Relaxed surfaces of Nb2Ge (I4/mcm)

Miller indices refer to the conventional cell with roughly a = 6.3 Å, c = 5.2 Å. A slab's termination, or an adsorbate's site, needn't be the most stable one. Unless it was free, the lattice is the bulk crystal's, which may come from another functional.

A (112) slab (10 Ge and 20 Nb atoms), relaxed in r2SCAN:
30
Lattice="5.1264 0 0 0 8.7615 0 0 0 25.3324" pbc="T T F"
Ge 2.278 4.46 7.857
Ge 2.278 8.682 7.857
Nb 0.875 2.19 8.025
Nb 4.893 5.222 8.34
Nb 4.893 7.921 8.34
Nb 3.454 2.19 8.881
Nb 2.154 6.571 9.568
Nb 0.952 0.72 10.361
Nb 0.952 3.661 10.361
Ge 3.474 4.402 10.396
Ge 3.474 8.74 10.396
Nb 4.88 6.571 11.176
Nb 3.477 2.19 11.956
Ge 4.84 0.019 12.666
Ge 4.84 4.362 12.666
Nb 2.277 5.178 12.666
Nb 2.277 7.964 12.666
Nb 1.076 2.19 13.376
Nb 4.8 6.571 14.156
Ge 1.079 4.402 14.936
Ge 1.079 8.74 14.936
Nb 3.601 0.72 14.972
Nb 3.601 3.661 14.972
Nb 2.4 6.571 15.764
Nb 1.099 2.19 16.451
Nb 4.787 5.222 16.992
Nb 4.787 7.921 16.992
Nb 3.678 2.19 17.308
Ge 2.275 4.46 17.475
Ge 2.275 8.682 17.475

A (211) slab (10 Ge and 20 Nb atoms), relaxed in r2SCAN:
30
Lattice="5.1264 0 0 -0.978 8.1105 0 0 0 25.8402" pbc="T T F"
Ge 2.084 5.378 7.234
Nb 0.723 0.637 7.959
Ge 0.721 3.342 8.134
Nb 3.269 3.041 8.204
Nb -0.563 5.719 8.15
Nb 2.078 7.688 8.464
Ge 4.376 1.418 9.922
Nb 2.007 5.077 10.011
Nb 1.78 1.908 10.436
Nb -0.552 7.149 10.444
Nb 4.492 3.894 10.761
Ge 2.028 7.617 11.099
Ge 0.69 5.66 12.331
Nb 4.453 1.292 12.563
Nb 1.894 3.319 12.825
Nb 3.232 6.146 13.015
Nb 1.651 0.062 13.277
Ge 4.437 3.804 13.509
Ge 3.098 1.848 14.742
Nb 0.635 5.57 15.079
Nb 0.552 2.316 15.396
Nb 3.346 7.557 15.405
Nb 3.119 4.388 15.829
Ge 0.75 8.047 15.919
Nb 3.048 1.776 17.376
Nb 1.857 6.423 17.636
Nb 0.563 3.746 17.69
Ge -0.721 6.123 17.706
Nb 0.255 0.717 17.881
Ge 3.043 4.086 18.606

A (310) slab (12 Ge and 24 Nb atoms), relaxed in r2SCAN:
36
Lattice="5.3249 0 0 -2.6625 9.7956 0 0 0 26.5348" pbc="T T F"
Ge 2.667 8.168 7.728
Nb 0.001 1.329 8.115
Nb -0.001 6.003 8.139
Ge 1.336 3.83 8.921
Ge 3.989 3.83 8.921
Nb 0.001 8.445 8.995
Nb 2.663 1.51 9.355
Nb 2.662 6.204 9.54
Nb 2.663 9.586 10.037
Nb 0 2.381 10.916
Nb 0 5.357 10.868
Ge -1.29 7.736 11.326
Ge 1.29 7.736 11.326
Nb 2.662 3.628 11.44
Nb 2.662 0.267 11.706
Nb 2.662 6.072 12.856
Nb 2.662 9.371 13.094
Ge 1.329 1.959 13.267
Ge 3.996 1.959 13.267
Nb 0 4.343 13.441
Nb 0 7.642 13.678
Nb 2.663 3.652 14.829
Nb 2.663 0.29 15.095
Ge -1.373 5.978 15.209
Ge 1.372 5.978 15.209
Nb 0 1.537 15.619
Nb 2.663 8.357 15.667
Nb 0 4.128 16.498
Nb 0 7.51 16.995
Nb 2.662 2.409 17.18
Nb 2.661 5.269 17.54
Ge 1.336 0.089 17.614
Ge 3.989 0.088 17.614
Nb -0.001 2.589 18.419
Nb 2.663 7.711 18.396
Ge -0.004 5.546 18.807

A (101) slab (8 Ge and 16 Nb atoms), relaxed in r2SCAN:
24
Lattice="5.1264 0 0 -1.3828 4.9363 0 0 0 29.6448" pbc="T T F"
Ge 0.862 3.356 7.475
Nb 3.486 2.746 7.699
Nb 0.727 0.602 8.273
Nb 2.144 4.91 9.378
Ge 2.086 2.265 9.8
Nb -0.432 3.024 10.1
Nb 0.898 0.534 11.448
Ge 3.47 1.26 11.762
Nb 2.098 3.543 12.181
Nb -0.298 2.857 13.441
Ge 4.848 0.209 13.831
Nb 2.295 0.931 14.166
Nb 2.258 3.391 15.479
Ge -0.294 4.113 15.814
Nb -0.275 1.466 16.204
Nb 2.455 0.779 17.464
Ge 1.083 3.062 17.883
Nb 3.656 3.788 18.197
Nb -0.142 1.299 19.545
Ge 2.467 2.058 19.845
Nb 1.026 4.348 20.267
Nb 3.826 3.721 21.372
Nb 1.067 1.577 21.946
Ge 3.692 0.967 22.17

A (323) slab (18 Ge and 36 Nb atoms), relaxed in r2SCAN:
54
Lattice="8.1693 0 0 -0.6137 10.1325 0 0 0 25.3911" pbc="T T F"
Ge 1.291 1.725 7.253
Ge 3.179 7.945 7.767
Nb 3.56 0.487 7.883
Nb 1.434 5.744 7.875
Nb 2.882 3.709 8.124
Nb 0.779 9.217 8.284
Ge 5.551 4.437 8.439
Nb -0.152 3.458 8.803
Ge 7.65 0.785 8.905
Nb 5.418 8.703 8.988
Nb 7.163 6.406 9.247
Nb 5.301 1.877 9.449
Nb 3.956 6.232 9.722
Nb 1.984 1.576 9.986
Ge 1.494 7.314 9.956
Nb 3.111 9.354 10.367
Ge 3.79 3.688 10.563
Nb 1.311 4.743 10.709
Nb -0.146 9.199 11.045
Ge 6.183 0.04 11.176
Nb 6.286 4.453 11.2
Nb 7.789 2.084 11.589
Ge -0.264 6.578 11.803
Nb 5.423 7.547 11.806
Nb 4.567 1.836 12.351
Ge 2.086 2.838 12.408
Nb 2.243 7.264 12.508
Nb 3.683 4.954 12.883
Nb 1.972 0.249 13.04
Ge 3.839 9.38 12.983
Nb 0.503 4.67 13.585
Ge 6.19 5.64 13.588
Nb 6.92 0.001 13.802
Ge 0.356 2.046 14.215
Nb -0.36 7.765 14.191
Nb 6.071 3.019 14.346
Nb 4.615 7.475 14.682
Ge 2.136 8.53 14.828
Nb 2.814 2.863 15.025
Nb 4.556 0.51 15.405
Ge 4.432 4.904 15.436
Nb 1.969 5.986 15.669
Nb 1.239 0.208 15.942
Nb 6.932 5.811 16.144
Nb 0.508 3.515 16.403
Ge 7.059 1.3 16.487
Nb 6.077 8.76 16.588
Ge 0.375 7.781 16.952
Nb 5.147 3 17.107
Nb 3.044 8.509 17.267
Nb 2.98 1.598 17.508
Nb 4.492 6.474 17.516
Ge 2.747 4.273 17.624
Ge 5.249 0.361 18.138

A (213) slab (14 Ge and 28 Nb atoms), relaxed in r2SCAN:
42
Lattice="5.1264 0 0 -1.3828 13.3377 0 0 0 25.1778" pbc="T T F"
Ge 0.934 12.559 7.537
Nb 0.948 1.502 7.948
Nb 3.544 11.796 8.002
Ge 2.312 3.816 8.227
Nb 3.482 1.379 8.859
Nb -0.187 4.594 8.941
Ge 2.183 8.064 8.921
Nb 0.731 10.3 9.076
Nb -0.329 7.411 9.232
Ge 2.074 12.338 10.055
Nb -0.451 13.091 10.051
Nb 2.133 5.666 10.249
Nb 3.496 10.035 10.345
Nb 0.897 2.632 10.485
Ge 3.424 3.349 10.698
Ge 3.459 7.631 11.479
Nb 0.942 8.379 11.558
Nb -0.248 5.377 11.786
Nb 3.465 0.928 11.892
Nb 0.889 11.123 12.107
Ge 3.454 11.973 12.248
Ge -0.283 2.965 12.93
Nb 2.281 3.815 13.071
Nb 1.088 0.672 13.286
Nb 3.418 9.56 13.392
Nb 2.228 6.558 13.62
Ge -0.289 7.306 13.699
Ge -0.254 11.588 14.48
Nb 2.273 12.306 14.693
Nb -0.326 4.903 14.833
Nb 1.037 9.272 14.929
Nb 3.621 1.846 15.127
Ge 1.097 2.6 15.123
Nb 3.499 7.526 15.946
Nb 2.44 4.638 16.102
Nb 3.357 10.343 16.237
Nb 1.072 0.221 16.318
Ge 0.987 6.873 16.256
Ge 0.859 11.121 16.951
Nb 3.605 0.098 17.23
Nb 4.752 3.142 17.176
Ge 2.237 2.378 17.641

A (312) slab (14 Ge and 28 Nb atoms), relaxed in r2SCAN:
42
Lattice="5.1264 0 0 0.4048 12.6329 0 0 0 25.8258" pbc="T T F"
Ge 3.508 10.145 7.244
Nb 3.431 12.566 8.127
Nb 0.826 10.664 8.171
Ge 2.084 8.355 8.543
Nb 4.635 8.038 8.586
Ge 4.415 2.267 8.673
Nb 2.097 5.683 8.837
Nb 4.467 4.773 9.529
Nb 1.824 2.799 9.593
Nb 0.387 0.019 9.909
Nb 3.361 10.484 10.003
Ge 2.994 0.593 10.586
Ge 0.662 6.907 10.61
Nb 0.736 9.513 10.962
Nb 3.189 7.519 11.07
Nb 4.409 2.631 11.536
Nb 1.821 4.683 11.557
Ge 2.037 11.572 12.124
Ge 4.384 5.302 12.151
Nb 1.616 1.581 12.611
Nb 4.596 12.126 12.715
Nb 3.296 9.382 13.11
Nb 0.745 7.294 13.215
Ge 3.104 3.573 13.675
Ge 0.729 9.936 13.702
Nb 0.539 4.192 14.268
Nb 3.079 6.244 14.29
Nb 4.298 1.355 14.756
Nb 2.03 11.995 14.864
Ge 1.699 1.968 15.216
Ge 4.493 8.282 15.24
Nb 4.531 11.024 15.822
Nb 1.974 8.856 15.917
Nb 0.537 6.076 16.233
Nb 3.021 4.102 16.297
Nb 0.263 3.192 16.989
Nb 2.853 0.837 17.239
Ge 3.073 6.608 17.153
Ge 0.277 0.52 17.282
Nb 4.461 8.942 17.699
Nb 1.939 10.843 17.655
Ge 4.384 11.363 18.582

A (213) slab (14 Ge and 28 Nb atoms), relaxed in r2SCAN:
42
Lattice="5.1264 0 0 -1.3828 13.3377 0 0 0 24.4948" pbc="T T F"
Ge -0.456 13.168 7.303
Ge 0.832 4.068 7.834
Nb 3.535 0.72 7.903
Nb 0.675 10.847 8.042
Nb 3.428 3.368 8.182
Nb -0.6 6.226 8.354
Ge 0.914 8.367 8.542
Nb 3.481 9.166 9.097
Nb 0.759 1.749 9.212
Nb 2.074 6.089 9.291
Nb 3.239 11.946 9.42
Ge 0.65 12.804 9.688
Ge 2.11 3.685 10.409
Nb -0.414 4.455 10.475
Nb 0.708 10.288 10.732
Nb 3.527 1.408 10.766
Nb -0.417 7.307 10.975
Ge 2.117 8.065 11.104
Ge 2.059 12.322 11.854
Nb -0.51 13.166 11.991
Nb 3.462 10.087 12.222
Nb 2.07 5.627 12.273
Nb 0.915 2.548 12.504
Ge 3.472 3.392 12.641
Ge 3.414 7.648 13.391
Nb 0.822 8.406 13.52
Nb 3.387 0.968 13.729
Nb -0.304 5.426 13.763
Nb 0.819 11.258 14.02
Ge 3.421 12.029 14.085
Ge -0.246 2.91 14.806
Nb 2.292 3.767 15.075
Nb 3.457 9.624 15.204
Nb 1.029 0.627 15.283
Nb 2.05 6.548 15.398
Ge -0.509 7.347 15.953
Nb 1.005 9.487 16.141
Nb 2.103 12.346 16.313
Nb -0.271 4.867 16.453
Nb 3.379 1.656 16.592
Ge -0.427 11.645 16.661
Ge 0.861 2.545 17.191

A (332) slab (16 Ge and 32 Nb atoms), relaxed in r2SCAN:
48
Lattice="8.7615 0 0 0 9.1099 0 0 0 23.8524" pbc="T T F"
Ge 0.053 3.444 7.287
Ge 4.328 3.444 7.287
Nb 6.571 4.756 7.593
Nb 6.571 1.914 7.732
Nb 5.385 7.618 7.694
Nb 7.757 7.618 7.694
Ge 0.16 0.927 8.373
Ge 4.221 0.927 8.373
Nb 2.19 2.708 8.829
Nb 0.698 5.509 8.779
Nb 3.682 5.509 8.779
Nb 2.19 8.346 8.877
Nb 5.166 3.081 9.932
Nb 7.976 3.081 9.932
Nb 6.571 0.208 9.98
Nb 6.571 6.053 9.989
Ge 4.447 7.728 10.128
Ge 8.695 7.728 10.128
Nb 0.813 0.86 11.164
Nb 3.567 0.86 11.164
Nb 2.19 3.822 11.151
Ge 4.382 5.365 11.336
Ge 8.76 5.365 11.336
Nb 2.19 6.944 11.397
Nb 6.571 1.483 12.456
Ge 0.001 3.061 12.516
Ge 4.38 3.061 12.516
Nb 6.571 4.605 12.702
Nb 5.194 7.567 12.688
Nb 7.948 7.567 12.688
Ge 0.066 0.698 13.724
Ge 4.314 0.698 13.724
Nb 2.19 2.373 13.864
Nb 0.786 5.346 13.92
Nb 3.595 5.346 13.92
Nb 2.19 8.218 13.872
Nb 6.571 0.08 14.976
Nb 6.571 5.719 15.023
Nb 5.079 2.918 15.073
Nb 8.063 2.918 15.073
Ge 4.54 7.499 15.479
Ge 8.602 7.499 15.479
Nb 2.19 6.512 16.12
Nb 1.005 0.809 16.158
Nb 3.376 0.809 16.158
Nb 2.19 3.671 16.259
Ge 4.433 4.982 16.565
Ge 8.709 4.982 16.565

A (201) slab (16 Ge and 32 Nb atoms), relaxed in r2SCAN:
48
Lattice="6.1953 0 0 0 12.3208 0 0 0 24.521" pbc="T T F"
Ge 0.042 4.24 7.397
Ge 3.056 10.4 7.397
Nb 3.989 2.363 7.79
Nb 5.304 8.523 7.79
Nb 4.238 5.82 7.947
Nb 5.055 11.981 7.947
Ge 0.216 1.906 8.583
Ge 2.881 8.066 8.583
Nb 2.192 0.166 8.845
Nb 0.906 6.327 8.845
Nb 2.161 3.602 9.146
Nb 0.936 9.762 9.146
Nb 5.26 4.055 10.003
Nb 4.033 10.215 10.003
Ge 3.109 5.822 10.294
Ge 6.184 11.983 10.294
Nb 4.148 1.277 10.375
Nb 5.145 7.437 10.375
Nb 0.944 1.945 11.326
Nb 2.154 8.105 11.326
Ge 3.163 3.51 11.635
Ge 6.13 9.67 11.635
Nb 1.004 5.14 11.746
Nb 2.094 11.3 11.746
Nb 4.101 5.764 12.775
Nb 5.192 11.924 12.775
Ge 3.032 1.233 12.886
Ge 0.066 7.393 12.886
Nb 5.252 2.798 13.195
Nb 4.041 8.958 13.195
Nb 2.047 3.466 14.146
Nb 1.051 9.626 14.146
Ge 0.011 5.081 14.227
Ge 3.086 11.241 14.227
Nb 0.935 0.688 14.518
Nb 2.162 6.848 14.518
Nb 4.034 1.141 15.375
Nb 5.259 7.301 15.375
Nb 4.004 4.577 15.676
Nb 5.289 10.737 15.676
Ge 5.979 2.837 15.938
Ge 3.314 8.998 15.938
Nb 1.14 5.083 16.573
Nb 1.957 11.243 16.573
Nb 2.207 2.38 16.731
Nb 0.891 8.541 16.731
Ge 6.153 0.503 17.124
Ge 3.14 6.663 17.124

A (413) slab (18 Ge and 36 Nb atoms), relaxed in r2SCAN:
54
Lattice="5.1264 0 0 1.7876 17.382 0 0 0 25.6749" pbc="T T F"
Ge 4.881 15.012 7.255
Nb 3.003 0.121 7.893
Nb 2.194 15.634 8.13
Ge 4.364 2.468 8.209
Ge 3.451 13.389 8.745
Nb 6.003 13.054 8.805
Nb 4.58 4.956 9.008
Nb 1.754 3.133 9.207
Nb 3.453 10.766 9.27
Ge 5.783 7.416 9.375
Nb 0.366 0.399 9.672
Nb 5.85 9.988 10.036
Nb 4.735 15.634 9.976
Ge 2.973 1.031 10.27
Nb 3.184 8.028 10.286
Nb 1.78 5.273 10.788
Ge 2.062 12.178 10.938
Nb 4.39 3.168 11.037
Nb 2.119 14.795 11.027
Nb 4.596 12.811 11.326
Ge 4.376 5.932 11.392
Ge 3.42 16.961 11.975
Nb 3.237 10.063 12.075
Nb 1.61 2.274 12.169
Nb 5.82 7.998 12.203
Nb 4.189 0.187 12.5
Ge 5.81 10.695 12.639
Ge 3.06 4.377 13.036
Nb 4.681 14.885 13.175
Nb 3.05 7.074 13.472
Nb 2.134 12.798 13.506
Nb 5.633 5.009 13.6
Ge 2.112 15.493 13.7
Nb 4.274 2.261 14.349
Ge 4.494 9.14 14.283
Nb 1.625 0.277 14.648
Nb 4.48 11.904 14.638
Ge 1.682 2.894 14.737
Nb 1.963 9.799 14.887
Nb 5.686 7.044 15.389
Ge 5.897 14.041 15.405
Nb 3.02 5.084 15.639
Nb 5.923 16.82 15.699
Nb 3.378 14.673 16.003
Ge 3.087 7.656 16.3
Nb 5.417 4.306 16.405
Nb 1.99 11.939 16.468
Nb 4.29 10.116 16.667
Ge 0.292 1.683 16.93
Nb 2.867 2.018 16.87
Ge 4.506 12.604 17.465
Nb 3.337 16.82 17.545
Nb 5.867 14.951 17.782
Ge 3.989 0.06 18.42

A (314) slab (20 Ge and 40 Nb atoms), relaxed in r2SCAN:
60
Lattice="5.1264 0 0 2.3608 18.1042 0 0 0 25.0884" pbc="T T F"
Ge 4.627 16.984 7.402
Ge 6.064 8.261 7.48
Nb 2.12 16.154 7.822
Nb 0.888 1.098 7.969
Nb 2.116 5.878 8.012
Ge 2.33 3.327 8.215
Nb 3.54 9.102 8.161
Ge 5.925 12.497 8.428
Nb 3.411 11.762 8.697
Nb 3.447 0.943 8.839
Nb 4.446 14.657 8.787
Nb 4.901 4.114 8.915
Nb 4.617 6.867 9.459
Nb 5.876 10.031 9.541
Ge 2.03 7.697 9.821
Ge 5.781 16.609 9.91
Nb 3.251 17.36 9.956
Nb 2.092 14.32 10.058
Nb 0.996 2.097 10.585
Nb 2.115 5.071 10.615
Ge 3.524 2.809 10.764
Ge 2.084 11.831 10.957
Nb 3.527 9.557 11.059
Nb 4.686 12.563 11.112
Nb 3.456 0.31 11.846
Ge 3.45 7.034 11.932
Nb 4.602 15.255 11.89
Nb 4.843 4.766 12.066
Ge 7.168 16.1 12.085
Nb 6.004 7.855 12.153
Nb 6.037 10.487 12.935
Ge 4.872 2.241 13.004
Nb 2.071 13.576 13.022
Nb 2.311 3.086 13.198
Ge 3.464 11.307 13.156
Nb 3.458 18.031 13.243
Nb 2.228 5.778 13.977
Nb 3.387 8.785 14.029
Ge 4.83 6.51 14.131
Ge 3.39 15.532 14.324
Nb 4.799 13.27 14.474
Nb 5.918 16.244 14.504
Nb 4.822 4.022 15.031
Nb 3.663 0.981 15.132
Ge 1.133 1.733 15.178
Ge 4.884 10.644 15.267
Nb 6.164 8.311 15.548
Nb 2.297 11.474 15.629
Nb 2.013 14.228 16.173
Nb 3.467 17.398 16.249
Nb 2.468 3.685 16.301
Nb 3.503 6.58 16.391
Ge 0.989 5.844 16.66
Nb 3.374 9.239 16.927
Ge 4.584 15.015 16.873
Nb 4.798 12.463 17.076
Nb 6.026 17.244 17.119
Nb 4.794 2.187 17.267
Ge 5.976 10.08 17.609
Ge 2.287 1.357 17.687
